Relaxed structures from a DFT study of an O vacancy near the interface of nitrided SiO2 on the polar faces of 4H-SiC

They can include metastable forms and reference structures, such as a clean host or a free molecule. Learned potentials proposed many of the starting structures, and made any amorphous part.

A periodic cell (C166H6N26O123Si244, charge -1, net moment 1 μB), relaxed in HSE06:
565
Lattice="10.6704 11.089 0 -11.524 11.089 0 -0.4669 -0.38 26.8402" pbc="T T T"
C -3.535 11.791 0.559
C 7.563 11.786 0.568
C 3.291 7.295 0.709
C 0.208 7.944 0.695
C -9.493 13.153 0.729
C 1.612 13.154 0.722
C 2.862 18.385 0.704
C -0.225 19.035 0.691
C -0.968 2.941 0.823
C -4.758 6.52 0.767
C -1.391 14.031 0.812
C -5.184 17.606 0.766
C 1.214 5.06 0.885
N -2.722 8.787 0.914
N 8.374 8.787 0.916
N -5.691 9.568 0.895
N 5.408 9.566 0.898
N -0.55 10.971 0.917
N 10.545 10.97 0.925
C 0.787 16.151 0.879
N -1.85 5.824 1.037
N 2.453 10.25 0.965
N -8.647 10.25 0.966
N -6.517 12.466 0.951
N 4.583 12.466 0.951
N -4.428 14.697 0.995
N 6.669 14.698 1.001
N -7.329 15.374 0.999
N 3.769 15.375 0.999
N -2.278 16.914 1.034
Si -6.07 7.856 1.303
Si 5.029 7.855 1.305
Si -1.049 9.288 1.313
Si -3.993 10.009 1.276
Si 7.105 10.009 1.28
Si -1.793 12.225 1.322
Si 9.302 12.224 1.329
Si 1.564 19.64 1.347
Si -1.478 20.377 1.316
Si 0.765 3.333 1.443
Si 2.946 5.519 1.443
Si -3.05 7.078 1.426
Si 1.994 8.551 1.351
Si -6.958 10.759 1.386
Si 4.142 10.758 1.385
Si -9.947 11.416 1.376
Si 1.155 11.416 1.371
Si -4.841 12.991 1.369
Si 6.259 12.99 1.371
Si -7.765 13.679 1.384
Si 3.337 13.679 1.383
Si 0.342 14.422 1.436
Si -2.747 15.226 1.45
Si 2.519 16.608 1.439
Si -3.479 18.167 1.426
Si -2.322 4.136 1.456
Si -0.161 6.25 1.486
Si -5.681 15.868 1.455
Si 5.417 15.868 1.456
Si -0.589 17.34 1.481
C -6.105 7.774 3.215
C 4.994 7.773 3.217
C 1.992 8.497 3.246
C -0.97 9.239 3.224
C -3.968 10.03 3.201
C 7.129 10.029 3.206
C -1.84 12.223 3.225
C 9.257 12.222 3.232
C 1.563 19.586 3.243
C -1.399 20.327 3.226
C 0.746 3.334 3.309
C -2.266 4.088 3.32
C 2.882 5.565 3.31
C -0.12 6.288 3.335
C -3.119 7.058 3.297
C -6.956 10.733 3.269
C 4.142 10.733 3.269
C -9.946 11.469 3.265
C 1.153 11.47 3.261
C -4.813 12.945 3.258
C 6.285 12.945 3.261
C -7.811 13.68 3.277
C 3.288 13.681 3.276
C 0.321 14.423 3.303
C -2.692 15.176 3.315
C -5.668 15.917 3.319
C 5.429 15.919 3.32
C 2.455 16.655 3.307
C -0.547 17.377 3.332
C -3.546 18.146 3.298
Si 0.299 1.605 3.898
Si 2.453 3.83 3.926
Si -0.55 4.561 3.936
Si -3.541 5.329 3.937
Si 4.583 6.063 3.919
Si 1.59 6.787 3.921
Si -1.408 7.539 3.918
Si -4.4 8.299 3.874
Si 6.698 8.298 3.877
Si -7.39 9.005 3.877
Si 3.709 9.006 3.878
Si 0.722 9.74 3.884
Si -2.259 10.487 3.856
Si 8.838 10.487 3.86
Si -5.248 11.229 3.892
Si 5.85 11.229 3.894
Si -8.238 11.959 3.906
Si 2.86 11.959 3.904
Si -0.126 12.694 3.893
Si -3.117 13.441 3.901
Si 7.98 13.441 3.905
Si -6.098 14.178 3.911
Si 5.001 14.179 3.911
Si 2.027 14.919 3.923
Si -0.976 15.65 3.932
Si -3.967 16.417 3.935
Si 4.155 17.153 3.918
Si 1.163 17.876 3.919
Si -1.835 18.627 3.918
Si 0.294 20.828 3.885
C 0.299 1.606 5.788
C 2.446 3.834 5.807
C -0.549 4.568 5.813
C -3.541 5.324 5.814
C 4.579 6.062 5.804
C 1.587 6.79 5.809
C -1.41 7.537 5.802
C -4.404 8.282 5.779
C 6.693 8.282 5.782
C -7.388 9.002 5.782
C 3.71 9.003 5.783
C 0.726 9.736 5.78
C -2.262 10.479 5.76
C 8.835 10.478 5.764
C -5.249 11.226 5.79
C 5.848 11.226 5.793
C -8.236 11.961 5.797
C 2.863 11.962 5.796
C -0.127 12.696 5.783
C -3.113 13.438 5.791
C 7.985 13.439 5.795
C -6.093 14.181 5.797
C 5.005 14.182 5.798
C 2.02 14.923 5.804
C -0.976 15.657 5.809
C -3.968 16.412 5.813
C 4.152 17.151 5.802
C 1.16 17.879 5.807
C -1.837 18.625 5.802
C 0.299 20.824 5.781
Si 0.735 3.334 6.416
Si -2.265 4.083 6.414
Si 2.875 5.562 6.422
Si -0.129 6.303 6.417
Si -3.119 7.049 6.425
Si -6.104 7.783 6.423
Si 4.994 7.783 6.425
Si 2.007 8.512 6.428
Si -0.98 9.257 6.415
Si -3.969 9.997 6.41
Si 7.128 9.997 6.414
Si -6.958 10.727 6.417
Si 4.141 10.728 6.419
Si -9.944 11.457 6.404
Si 1.154 11.458 6.402
Si -1.834 12.197 6.396
Si 9.262 12.197 6.401
Si -4.818 12.947 6.421
Si 6.28 12.947 6.424
Si -7.797 13.688 6.417
Si 3.301 13.688 6.416
Si 0.309 14.423 6.412
Si -2.691 15.171 6.41
Si -5.673 15.911 6.428
Si 5.424 15.911 6.428
Si 2.448 16.651 6.42
Si -0.556 17.392 6.415
Si -3.546 18.138 6.425
Si 1.579 19.6 6.428
Si -1.408 20.346 6.418
C -1.409 1.101 8.278
C 0.735 3.335 8.295
C -2.271 4.087 8.284
C -5.25 4.819 8.314
C 2.877 5.56 8.298
C -0.134 6.307 8.291
C -3.116 7.043 8.315
C -6.106 7.775 8.312
C 4.991 7.775 8.314
C -9.093 8.509 8.324
C 2.005 8.509 8.324
C -0.978 9.259 8.307
C -3.971 9.992 8.302
C 7.126 9.993 8.306
C -6.959 10.724 8.312
C 4.139 10.725 8.313
C -9.942 11.451 8.282
C 1.157 11.452 8.28
C -1.835 12.191 8.273
C -4.819 12.949 8.308
C 6.279 12.95 8.311
C -7.792 13.69 8.293
C 3.306 13.691 8.292
C 0.309 14.424 8.291
C -2.698 15.176 8.281
C -5.677 15.908 8.314
C 2.451 16.649 8.297
C -0.561 17.396 8.29
C -3.544 18.132 8.316
C -1.406 20.347 8.309
Si -1.006 2.835 8.87
Si -3.966 3.591 8.94
Si 1.164 5.094 8.894
Si -1.829 5.802 8.937
Si -4.825 6.544 8.947
Si -2.685 8.77 8.939
Si -5.678 9.492 8.946
Si -11.642 10.981 8.939
Si -0.543 10.982 8.934
Si -3.538 11.715 8.932
Si 7.559 11.716 8.939
Si -6.528 12.452 8.939
Si 4.57 12.453 8.941
Si -9.491 13.164 8.888
Si 1.609 13.165 8.886
Si -1.432 13.924 8.864
Si -4.394 14.679 8.937
Si 0.736 16.184 8.891
Si -2.257 16.891 8.935
Si -5.253 17.633 8.948
Si -3.113 19.859 8.944
Si -7.81 7.277 8.958
Si 3.288 7.277 8.96
Si 0.292 8.02 8.953
Si 5.419 9.492 8.95
Si -8.669 10.233 8.955
Si 2.429 10.234 8.956
Si -7.381 15.414 8.952
Si 3.717 15.414 8.951
Si -0.137 19.108 8.955
C -1.014 2.831 10.716
C -9.481 13.152 10.745
C 1.619 13.154 10.744
C -1.44 13.921 10.71
C 0.738 16.196 10.749
C -3.959 3.595 10.831
C 1.166 5.106 10.753
C -1.825 5.797 10.836
C -4.822 6.542 10.84
C -2.683 8.776 10.829
C -5.685 9.48 10.842
C 5.412 9.48 10.847
C -11.636 10.988 10.841
C -0.536 10.99 10.835
C -3.536 11.718 10.825
C 7.56 11.72 10.832
C -6.534 12.451 10.83
C 4.565 12.453 10.832
C -4.387 14.682 10.828
C -2.254 16.886 10.834
C -5.25 17.629 10.841
C -3.112 19.866 10.834
C -7.819 7.267 10.861
C 3.279 7.266 10.864
C 0.278 8.014 10.858
C -8.677 10.225 10.863
C 2.423 10.227 10.863
C -7.379 15.414 10.858
C 3.721 15.416 10.857
C -0.151 19.103 10.86
Si 0.73 3.331 11.144
Si 0.305 14.421 11.14
Si -1.391 1.14 11.442
Si -2.232 4.059 11.444
Si -3.106 7.045 11.436
Si -3.979 9.996 11.448
Si -1.816 12.23 11.432
Si -4.825 12.957 11.435
Si 6.272 12.96 11.444
Si -2.659 15.148 11.436
Si -3.535 18.135 11.438
Si -5.231 4.819 11.483
Si 2.844 5.538 11.497
Si -0.12 6.274 11.493
Si -6.113 7.747 11.493
Si 4.985 7.747 11.498
Si -9.116 8.491 11.485
Si 1.984 8.493 11.486
Si -0.98 9.279 11.472
Si 7.117 9.998 11.459
Si -6.96 10.721 11.457
Si 4.14 10.724 11.462
Si -9.938 11.48 11.503
Si 1.163 11.483 11.5
Si -7.823 13.684 11.459
Si 3.278 13.687 11.461
Si -5.66 15.906 11.48
Si 2.417 16.626 11.492
Si -0.55 17.362 11.491
Si -1.411 20.367 11.482
C 0.731 3.326 12.867
C 0.305 14.416 12.862
C -1.374 1.168 13.337
C -3.097 7.057 13.297
C -3.99 10.005 13.33
C 7.104 10.007 13.34
C -6.965 10.705 13.342
C 4.135 10.71 13.346
C -1.799 12.257 13.329
C -4.843 12.964 13.3
C 6.254 12.972 13.308
C -3.528 18.145 13.298
C -2.195 4.043 13.359
C -5.19 4.829 13.395
C 2.824 5.499 13.436
C -0.127 6.25 13.445
C -6.131 7.717 13.411
C 4.967 7.714 13.416
C -9.134 8.479 13.366
C 1.966 8.483 13.365
C -0.986 9.312 13.375
C -7.843 13.693 13.362
C 3.26 13.7 13.365
C -2.623 15.131 13.35
C -5.619 15.911 13.391
C 2.397 16.587 13.427
C -0.56 17.336 13.441
C -1.419 20.399 13.389
C -9.938 11.5 13.485
C 1.163 11.506 13.48
Si 0.353 1.836 13.89
Si -2.696 2.349 13.939
Si 2.207 3.731 13.883
Si -0.376 4.379 13.897
Si -3.428 5.33 13.926
Si -7.419 8.976 13.922
Si 3.683 8.981 13.924
Si -2.298 10.55 13.935
Si -5.274 11.242 13.935
Si -0.07 12.926 13.884
Si -3.122 13.439 13.921
Si 1.782 14.821 13.879
Si -0.804 15.467 13.893
Si -3.858 16.417 13.919
Si -1.418 7.585 13.955
Si -4.399 8.261 13.962
Si 6.697 8.262 13.971
Si 8.792 10.554 13.959
Si 5.826 11.251 13.953
Si -8.197 11.969 13.995
Si 2.907 11.976 13.999
Si -6.108 14.203 13.979
Si 4.993 14.213 13.994
Si -1.852 18.67 13.967
Si -6.545 5.957 14.058
Si 4.556 5.952 14.065
Si 1.567 6.736 14.093
Si -10.385 9.737 14.067
Si 0.717 9.744 14.057
Si 1.135 17.816 14.08
C 0.731 3.295 15.18
C 0.304 14.383 15.174
H -4.385 8.261 15.442
H 6.711 8.256 15.45
O -3.119 5.465 15.533
O -7.617 8.933 15.542
O 3.484 8.949 15.541
O -3.55 16.54 15.522
O -2.72 2.178 15.569
O -2.555 10.731 15.566
O 8.533 10.739 15.582
O -7.896 12.036 15.617
O 3.203 12.062 15.618
O -3.146 13.264 15.558
O 4.572 5.651 15.7
N -1.587 7.794 15.664
N -5.233 11.483 15.676
N 5.861 11.505 15.684
N -6.165 14.159 15.729
O 4.132 16.764 15.697
N -2.023 18.866 15.677
N 0.735 9.443 15.796
N 4.938 14.193 15.751
N 0.309 20.508 15.806
N 1.635 6.818 15.869
N 1.203 17.878 15.853
Si -3.614 11.829 16.183
Si 7.48 11.838 16.238
H 0.714 3.266 16.267
Si -8.972 8.43 16.281
Si 2.131 8.466 16.293
Si -6.481 12.533 16.28
Si 4.62 12.551 16.294
H 0.289 14.353 16.262
Si -2.099 6.34 16.434
Si -2.542 17.41 16.442
O -0.728 5.47 16.71
Si -0.613 8.8 16.689
Si -6.495 15.541 16.726
Si 4.597 15.584 16.739
O -1.163 16.534 16.694
Si -1.049 19.873 16.706
Si 0.616 6.289 17.192
Si 0.182 17.346 17.173
O -4.948 5.17 17.704
O -2.884 6.805 17.736
O 0.025 7.713 17.72
O -5.314 16.1 17.676
O -0.394 18.771 17.715
O -8.506 8.412 17.804
O 2.56 8.507 17.815
O -1.298 9.74 17.811
O -3.627 11.921 17.762
O 7.452 11.945 17.799
O -7.608 15.001 17.819
O -3.326 17.826 17.755
O -1.718 20.805 17.824
O -6.635 12.588 17.895
O 4.44 12.607 17.901
O 3.514 15.034 17.852
Si -4.194 6.326 18.538
Si -4.666 17.328 18.523
O 1.17 5.703 18.618
O 0.743 16.747 18.595
O 5.819 7.424 18.704
Si -7.547 13.659 18.738
O -5.139 7.624 18.76
O -0.109 11.773 18.842
Si 3.599 13.695 18.78
O 0.213 0.695 18.862
O -9.032 13.062 18.924
O 2.111 13.132 19.051
Si -1.049 10.499 19.212
Si 9.929 10.505 19.232
Si -8.653 8.863 19.332
O -5.035 10.287 19.336
O -9.078 10.418 19.318
Si -3.892 11.438 19.27
Si 2.552 8.91 19.37
Si 5.632 8.945 19.43
O 2.105 10.47 19.426
Si 7.04 11.499 19.362
Si -9.845 11.831 19.544
Si 1.319 11.863 19.613
Si -5.576 8.808 19.773
O 8.472 10.765 19.755
O -2.492 10.855 19.777
O -3.58 5.767 19.913
O 4.032 8.838 19.944
O -4.048 16.774 19.907
Si 0.728 6.448 20.035
O -7.173 8.8 19.971
Si 0.264 17.459 20.015
O -0.911 6.325 20.145
O 1.499 7.885 20.093
O -4.129 12.778 20.132
O 7.325 13.007 20.093
O -1.363 17.249 20.111
O 0.99 18.93 20.072
O -6.934 13.864 20.212
O 4.286 13.919 20.216
O -0.359 9.829 20.554
O -0.835 20.948 20.57
Si -2.691 16.525 20.729
Si -2.229 5.616 20.798
O -2.552 14.896 20.84
O 6.367 8.618 20.89
O -2.03 4.034 21.084
O -4.943 8.433 21.206
O -10.071 11.961 21.155
O 0.964 11.984 21.205
Si -3.606 13.759 21.319
Si -3.044 2.79 21.389
O 1.217 5.705 21.398
O 0.787 16.767 21.39
Si -6.401 13.713 21.726
Si 4.796 13.736 21.737
Si -10.883 10.707 21.821
Si 0.206 10.682 21.836
O -4.971 14.466 21.855
O 6.204 14.509 21.91
O -2.544 6.361 22.191
O -3.518 10.397 22.154
O 7.657 10.493 22.215
O -6.097 12.182 22.176
O 5.087 12.199 22.155
O -2.93 17.099 22.211
Si 6.654 9.241 22.314
Si -4.537 9.216 22.541
O -2.904 12.892 22.498
O -2.393 1.906 22.599
O 3.637 14.234 22.746
O -0.519 0.114 22.8
O -9.828 9.936 22.793
O 1.263 9.926 22.805
O -1.02 11.103 22.779
O -7.517 14.235 22.756
Si 1.306 5.798 22.999
Si -2.574 11.389 22.996
Si 8.596 11.474 23.047
Si 0.889 16.868 22.993
O 5.343 9.785 23.106
O 7.34 8.13 23.238
O -5.818 9.848 23.279
Si -3.784 17.692 23.423
O 1.854 4.387 23.529
Si -3.37 6.683 23.512
O 2.342 6.936 23.477
Si 4.913 11.286 23.473
O 1.459 15.459 23.504
O 1.922 18.017 23.461
O -3.83 8.215 23.55
Si -6.26 11.364 23.558
O -4.674 5.736 23.687
O -5.109 16.794 23.689
O -0.088 6.107 23.751
O 3.349 11.291 23.826
O -0.493 17.182 23.757
O -7.817 11.348 23.901
Si 3.198 3.68 24.036
Si 2.808 14.758 24.013
Si 2.072 10.377 24.138
Si -9.071 10.38 24.157
O -2.929 11.086 24.565
O 8.287 11.132 24.624
O -6.51 7.33 24.701
O 4.597 7.326 24.708
O -2.87 17.694 24.746
O 4.207 4.695 24.789
Si -5.788 5.883 24.836
Si 5.309 5.875 24.837
O -2.44 6.569 24.807
Si -8.105 7.541 24.797
Si 3.004 7.544 24.805
O 5.759 11.859 24.761
O -5.39 11.982 24.8
O 3.794 15.786 24.782
O -8.534 9.075 24.923
O 2.582 9.079 24.933
Si -0.967 6.053 25.105
O -10.021 11.24 25.137
O 1.13 11.259 25.108
O 2.254 13.648 25.058
O -8.883 13.651 25.072
Si -1.411 17.156 25.087
O -0.054 2.188 25.238
O -0.449 13.295 25.23
O -2.848 2.372 25.399
O -3.231 13.442 25.36
O -1.141 4.481 25.493
Si 7.197 11.934 25.522
Si -3.923 11.954 25.518
O -1.589 15.581 25.482
Si 1.425 1.672 25.687
Si 1.031 12.771 25.676
Si -1.377 2.918 25.842
Si -1.781 14.014 25.833
O 2.544 6.736 26.146
O -0.287 7.135 26.146
O 2.111 17.824 26.14
O -0.735 18.23 26.14
O -4.979 5.889 26.228
O -5.403 16.965 26.23
H 0.783 4.684 26.636
H 0.356 15.782 26.629
